Relaxed structures: Pm-3m TlCl(110) on P63/mmc YCuO2(10-10)

6 cells of TlCl(110) on 3 of YCuO2(10-10), with [1-10] along [1-210]; the film is strained by −0.4% and −1.7% in the plane and +1.2% along its normal. The learned potential PET-MAD placed the film on the substrate, for up to three pairs of terminations. DFT then relaxed up to 6 Å on each side of the interface, with the rest of the substrate held and the rest of the film rigid, and the same atoms of each slab alone.

The interface (42 Cl, 36 Cu, 72 O, 42 Tl and 36 Y atoms), relaxed in r2SCAN+rVV10:
228
Lattice="10.5565 0 0 0 11.3472 0 0 0 50.4" pbc="T T F"
O 0.004 1.032 7.298
O 3.523 1.032 7.298
O 7.041 1.032 7.298
Cu 0.005 2.835 7.331
Cu 3.523 2.835 7.331
Cu 7.042 2.835 7.331
O 3.514 4.636 7.301
O 7.033 4.636 7.301
O 10.552 4.636 7.301
Y 1.762 0.182 8.225
Y 5.281 0.182 8.225
Y 8.8 0.182 8.225
Y 1.755 5.492 8.226
Y 5.274 5.492 8.226
Y 8.793 5.492 8.226
O 3.517 6.703 9.197
O 7.036 6.703 9.197
O 10.555 6.703 9.197
O 0.005 10.316 9.198
O 3.523 10.316 9.198
O 7.042 10.316 9.198
Cu 0.002 8.51 9.289
Cu 3.521 8.51 9.289
Cu 7.04 8.51 9.289
Cu 1.76 2.837 10.25
Cu 5.279 2.837 10.25
Cu 8.797 2.837 10.25
O 1.761 1.027 10.259
O 5.28 1.027 10.259
O 8.799 1.027 10.259
O 1.759 4.646 10.26
O 5.278 4.646 10.26
O 8.796 4.646 10.26
Y -0.001 5.713 11.245
Y 3.518 5.713 11.245
Y 7.037 5.713 11.245
Y 0.001 11.309 11.245
Y 3.52 11.309 11.245
Y 7.038 11.309 11.245
O 1.759 6.698 12.264
O 5.278 6.698 12.264
O 8.797 6.698 12.264
Cu 1.759 8.51 12.264
Cu 5.278 8.51 12.264
Cu 8.797 8.51 12.264
O 1.759 10.323 12.264
O 5.278 10.323 12.264
O 8.797 10.323 12.264
O 0 1.024 13.28
O 3.519 1.024 13.28
O 7.038 1.024 13.28
Cu 0 2.837 13.28
Cu 3.519 2.837 13.28
Cu 7.038 2.837 13.28
O 0 4.649 13.28
O 3.519 4.649 13.28
O 7.038 4.649 13.28
Y 1.759 0 14.296
Y 5.278 0 14.296
Y 8.797 0 14.296
Y 1.759 5.674 14.296
Y 5.278 5.674 14.296
Y 8.797 5.674 14.296
O 0 6.698 15.312
O 3.519 6.698 15.312
O 7.038 6.698 15.312
Cu 0 8.51 15.312
Cu 3.519 8.51 15.312
Cu 7.038 8.51 15.312
O 0 10.323 15.312
O 3.519 10.323 15.312
O 7.038 10.323 15.312
O 1.759 1.024 16.328
O 5.278 1.024 16.328
O 8.797 1.024 16.328
Cu 1.759 2.837 16.328
Cu 5.278 2.837 16.328
Cu 8.797 2.837 16.328
O 1.759 4.649 16.328
O 5.278 4.649 16.328
O 8.797 4.649 16.328
Y 0 0 17.343
Y 3.519 0 17.343
Y 7.038 0 17.343
Y 0 5.674 17.343
Y 3.519 5.674 17.343
Y 7.038 5.674 17.343
O 1.759 6.698 18.359
O 5.278 6.698 18.359
O 8.797 6.698 18.359
Cu 1.759 8.51 18.359
Cu 5.278 8.51 18.359
Cu 8.797 8.51 18.359
O 1.759 10.323 18.359
O 5.278 10.323 18.359
O 8.797 10.323 18.359
O 3.518 1.029 19.37
O 7.063 1.024 19.38
O 10.528 1.025 19.379
Cu 3.518 2.833 19.373
Cu 7.064 2.832 19.386
Cu 10.53 2.833 19.387
O 3.519 4.638 19.363
O 7.063 4.64 19.372
O 10.533 4.641 19.372
Y 1.727 0.013 20.367
Y 5.307 0.012 20.367
Y 1.731 5.654 20.365
Y 5.308 5.653 20.364
Y 8.798 5.665 20.445
Y 8.796 11.343 20.451
O 3.52 6.685 21.325
O 3.517 10.319 21.321
Cu 3.518 8.502 21.425
O 0.005 6.688 21.456
O 7.035 6.687 21.452
Cu 0.012 8.503 21.505
Cu 7.024 8.502 21.503
O 0.004 10.317 21.456
O 7.03 10.316 21.457
Cu 1.724 2.826 22.301
Cu 5.311 2.823 22.3
O 1.716 1.042 22.379
O 5.316 1.039 22.379
Cu 8.797 2.825 22.432
O 1.724 4.611 22.366
O 5.316 4.607 22.363
O 8.793 1.025 22.497
O 8.8 4.625 22.479
Y 3.524 5.689 23.255
Y 3.514 11.306 23.252
Y 0.049 5.713 23.505
Y 6.989 5.714 23.504
Y 0.043 11.274 23.516
Y 6.99 11.273 23.514
Cu 1.909 8.501 24.083
Cu 5.127 8.506 24.084
O 1.875 6.715 24.195
O 5.169 6.722 24.176
Cu 8.796 8.481 24.228
O 1.875 10.286 24.207
O 5.154 10.292 24.22
O 8.794 10.281 24.334
O 8.798 6.682 24.355
Cl 6.337 4.545 26.025
Cl 0.695 4.551 26.04
Cl 0.613 1.013 26.103
Cl 6.413 1.01 26.111
Tl 3.437 6.708 26.494
Tl 3.564 10.2 26.47
Tl 3.518 2.762 26.658
Tl 8.791 2.824 26.8
Tl 8.783 6.606 26.867
Tl 8.79 10.285 26.863
Cl 0.854 8.435 26.999
Cl 6.163 8.433 26.999
Cl 3.502 4.571 29.136
Cl 3.514 0.959 29.171
Tl 0.878 6.563 29.416
Tl 6.114 6.554 29.387
Tl 0.898 10.326 29.376
Tl 6.136 10.315 29.396
Cl 8.785 0.957 29.5
Tl 0.831 2.757 29.49
Tl 6.188 2.76 29.496
Cl 8.788 4.59 29.525
Cl 3.507 8.437 29.527
Cl 8.787 8.438 29.676
Cl 0.869 0.876 32.14
Cl 6.147 0.876 32.14
Tl 3.508 2.767 32.14
Tl 8.786 2.767 32.14
Cl 0.869 4.658 32.14
Cl 6.147 4.658 32.14
Tl 3.508 6.549 32.14
Tl 8.786 6.549 32.14
Cl 0.869 8.44 32.14
Cl 6.147 8.44 32.14
Tl 3.508 10.332 32.14
Tl 8.786 10.332 32.14
Cl 3.508 0.876 34.855
Cl 8.786 0.876 34.855
Tl 0.869 2.767 34.855
Tl 6.147 2.767 34.855
Cl 3.508 4.658 34.855
Cl 8.786 4.658 34.855
Tl 0.869 6.549 34.855
Tl 6.147 6.549 34.855
Cl 3.508 8.44 34.855
Cl 8.786 8.44 34.855
Tl 0.869 10.332 34.855
Tl 6.147 10.332 34.855
Cl 0.869 0.876 37.571
Cl 6.147 0.876 37.571
Tl 3.508 2.767 37.571
Tl 8.786 2.767 37.571
Cl 0.869 4.658 37.571
Cl 6.147 4.658 37.571
Tl 3.508 6.549 37.571
Tl 8.786 6.549 37.571
Cl 0.869 8.44 37.571
Cl 6.147 8.44 37.571
Tl 3.508 10.332 37.571
Tl 8.786 10.332 37.571
Tl 0.87 2.769 40.318
Tl 6.148 2.769 40.318
Tl 0.87 6.551 40.318
Tl 6.148 6.551 40.318
Tl 0.87 10.334 40.318
Tl 6.148 10.334 40.318
Cl 3.507 0.881 40.371
Cl 8.785 0.881 40.371
Cl 3.507 4.663 40.371
Cl 8.785 4.663 40.371
Cl 3.507 8.445 40.371
Cl 8.785 8.445 40.371
Cl 0.862 0.879 42.971
Cl 6.14 0.879 42.971
Tl 3.506 2.763 43.041
Tl 8.785 2.763 43.041
Cl 0.862 4.661 42.971
Cl 6.14 4.661 42.971
Tl 3.506 6.545 43.041
Tl 8.785 6.545 43.041
Cl 0.862 8.443 42.971
Cl 6.14 8.443 42.971
Tl 3.506 10.328 43.041
Tl 8.785 10.328 43.041

The strained slab of Pm-3m TlCl(110) alone (42 Cl and 42 Tl atoms), relaxed in r2SCAN+rVV10:
84
Lattice="10.5565 0 0 0 11.3472 0 0 0 30.24" pbc="T T F"
Cl 6.129 0.886 7.05
Tl 3.51 2.777 7.038
Tl 8.776 2.767 7.041
Cl 6.142 4.669 7.044
Tl 8.788 6.547 7.036
Tl 3.5 6.556 7.031
Cl 0.86 8.44 7.047
Cl 6.13 8.441 7.048
Tl 3.508 10.34 7.041
Tl 8.774 10.33 7.041
Cl 0.845 0.866 7.057
Cl 0.867 4.646 7.051
Cl 3.504 0.876 9.611
Cl 8.773 0.875 9.616
Cl 3.506 4.663 9.608
Cl 8.784 4.656 9.614
Cl 3.505 8.437 9.613
Cl 8.781 8.439 9.616
Tl 0.866 2.761 9.654
Tl 6.143 2.768 9.655
Tl 0.866 6.544 9.659
Tl 6.145 6.544 9.652
Tl 0.864 10.327 9.651
Tl 6.141 10.326 9.66
Cl 0.865 0.875 12.42
Cl 6.144 0.875 12.42
Tl 3.504 2.766 12.42
Tl 8.783 2.766 12.42
Cl 0.865 4.657 12.42
Cl 6.144 4.657 12.42
Tl 3.504 6.548 12.42
Tl 8.783 6.548 12.42
Cl 0.865 8.439 12.42
Cl 6.144 8.439 12.42
Tl 3.504 10.331 12.42
Tl 8.783 10.331 12.42
Cl 3.504 0.875 15.135
Cl 8.783 0.875 15.135
Tl 0.865 2.766 15.135
Tl 6.144 2.766 15.135
Cl 3.504 4.657 15.135
Cl 8.783 4.657 15.135
Tl 0.865 6.548 15.135
Tl 6.144 6.548 15.135
Cl 3.504 8.439 15.135
Cl 8.783 8.439 15.135
Tl 0.865 10.331 15.135
Tl 6.144 10.331 15.135
Cl 0.865 0.875 17.851
Cl 6.144 0.875 17.851
Tl 3.504 2.766 17.851
Tl 8.783 2.766 17.851
Cl 0.865 4.657 17.851
Cl 6.144 4.657 17.851
Tl 3.504 6.548 17.851
Tl 8.783 6.548 17.851
Cl 0.865 8.439 17.851
Cl 6.144 8.439 17.851
Tl 3.504 10.331 17.851
Tl 8.783 10.331 17.851
Tl 0.867 2.768 20.598
Tl 6.145 2.768 20.598
Tl 0.867 6.55 20.598
Tl 6.145 6.55 20.598
Tl 0.867 10.332 20.598
Tl 6.145 10.332 20.598
Cl 3.503 0.88 20.651
Cl 8.782 0.88 20.651
Cl 3.503 4.662 20.651
Cl 8.782 4.662 20.651
Cl 3.503 8.444 20.651
Cl 8.782 8.444 20.651
Cl 0.858 0.878 23.251
Cl 6.136 0.878 23.251
Tl 3.503 2.762 23.321
Tl 8.781 2.762 23.321
Cl 0.858 4.66 23.251
Cl 6.136 4.66 23.251
Tl 3.503 6.544 23.321
Tl 8.781 6.544 23.321
Cl 0.858 8.442 23.251
Cl 6.136 8.442 23.251
Tl 3.503 10.326 23.321
Tl 8.781 10.326 23.321
